Relaxed crystal structures

Ca2InNbO6 (P21/c), relaxed in r2SCAN:
{"group": "P2_1/n", "cell": {"a": 5.512, "b": 5.722, "c": 7.917, "beta": 89.85}, "sites": [["Ca", "4e", 0.9854, 0.0553, 0.2474], ["In", "2c", 0.5, 0, 0.5], ["Nb", "2b", 0.5, 0, 0], ["O", "4e", 0.1061, 0.4594, 0.2609], ["O", "4e", 0.6856, 0.2878, 0.0597], ["O", "4e", 0.208, 0.1897, 0.9484]]}

Ca2CdWO6 (P21/c), relaxed in r2SCAN:
{"group": "P2_1/n", "cell": {"a": 5.5, "b": 5.792, "c": 7.934, "beta": 89.41}, "sites": [["Ca", "4e", 0.9824, 0.0611, 0.2442], ["Cd", "2c", 0.5, 0, 0.5], ["W", "2b", 0.5, 0, 0], ["O", "4e", 0.1164, 0.4474, 0.2735], ["O", "4e", 0.6668, 0.2758, 0.0707], ["O", "4e", 0.2147, 0.176, 0.9495]]}

CaTeO3 (Pnma), relaxed in HSE06:
{"group": "Pnma", "cell": {"a": 6.438, "b": 8.29, "c": 5.704}, "sites": [["Ca", "4b", 0, 0, 0.5], ["Te", "4c", 0.0026, 0.25, 0.9859], ["O", "4c", 0.0729, 0.25, 0.3037], ["O", "8d", 0.1693, 0.0826, 0.8657]]}

SrCa(TeO3)2 (P21/c), relaxed in r2SCAN:
{"group": "P2_1/n", "cell": {"a": 5.815, "b": 6.563, "c": 8.482, "beta": 89.87}, "sites": [["Ca", "2b", 0.5, 0, 0], ["Sr", "2c", 0.5, 0, 0.5], ["Te", "4e", 0.9862, 0.0042, 0.2467], ["O", "4e", 0.2972, 0.0794, 0.238], ["O", "4e", 0.8554, 0.1584, 0.0818], ["O", "4e", 0.879, 0.1754, 0.4103]]}

Ca3Cd(TeO3)4 (P-1), relaxed in r2SCAN:
{"group": "P-1", "cell": {"a": 6.409, "b": 8.208, "c": 5.667, "alpha": 89.97, "beta": 90.01, "gamma": 90.4}, "sites": [["Cd", "1b", 0, 0, 0.5], ["Ca", "1d", 0.5, 0, 0], ["Ca", "1g", 0, 0.5, 0.5], ["Ca", "1e", 0.5, 0.5, 0], ["Te", "2i", -0.0012, 0.244, 0.985], ["Te", "2i", 0.5009, 0.2463, 0.5142], ["O", "2i", 0.0749, 0.2473, 0.3065], ["O", "2i", 0.5724, 0.2503, 0.1931], ["O", "2i", 0.1695, 0.0753, 0.8634], ["O", "2i", 0.1687, 0.4146, 0.8644], ["O", "2i", 0.6726, 0.0764, 0.6327], ["O", "2i", 0.67, 0.4169, 0.6358]]}

CaMg(TeO3)2 (P21/c), relaxed in r2SCAN:
{"group": "P2_1/n", "cell": {"a": 5.456, "b": 6.238, "c": 7.965, "beta": 89.13}, "sites": [["Mg", "2b", 0.5, 0, 0], ["Ca", "2c", 0.5, 0, 0.5], ["Te", "4e", 0.9861, 0.9979, 0.2449], ["O", "4e", 0.3227, 0.0672, 0.2322], ["O", "4e", 0.8443, 0.1616, 0.0691], ["O", "4e", 0.8781, 0.1889, 0.4185]]}

SrCa(TeO3)2 (P-1), relaxed in r2SCAN:
{"group": "P-1", "cell": {"a": 4.087, "b": 11.178, "c": 8.057, "alpha": 87.78, "beta": 117.73, "gamma": 90.18}, "sites": [["Sr", "2i", 0.3755, 0.1234, 0.636], ["Ca", "2i", 0.3686, 0.6149, 0.6269], ["Te", "2i", -0.0717, 0.1327, 0.1526], ["Te", "2i", -0.0735, 0.6164, 0.1604], ["O", "2i", 0.4369, 0.1235, 0.1567], ["O", "2i", 0.4503, 0.598, 0.1698], ["O", "2i", 0.0963, 0.0049, 0.332], ["O", "2i", 0.09, 0.2547, 0.3248], ["O", "2i", 0.1126, 0.4946, 0.3493], ["O", "2i", 0.0938, 0.7395, 0.3321]]}

SrCa(TeO3)2 (P21/m), relaxed in r2SCAN:
{"group": "P2_1/m", "cell": {"a": 6.562, "b": 8.502, "c": 5.818, "beta": 90.48}, "sites": [["Ca", "2c", 0, 0, 0.5], ["Sr", "2b", 0.5, 0, 0], ["Te", "2e", -0.0021, 0.25, 0.9853], ["Te", "2e", 0.5112, 0.25, 0.5156], ["O", "2e", 0.08, 0.25, 0.2966], ["O", "2e", 0.5765, 0.25, 0.2044], ["O", "4f", 0.1559, 0.0865, 0.8572], ["O", "4f", 0.6782, 0.0846, 0.6235]]}
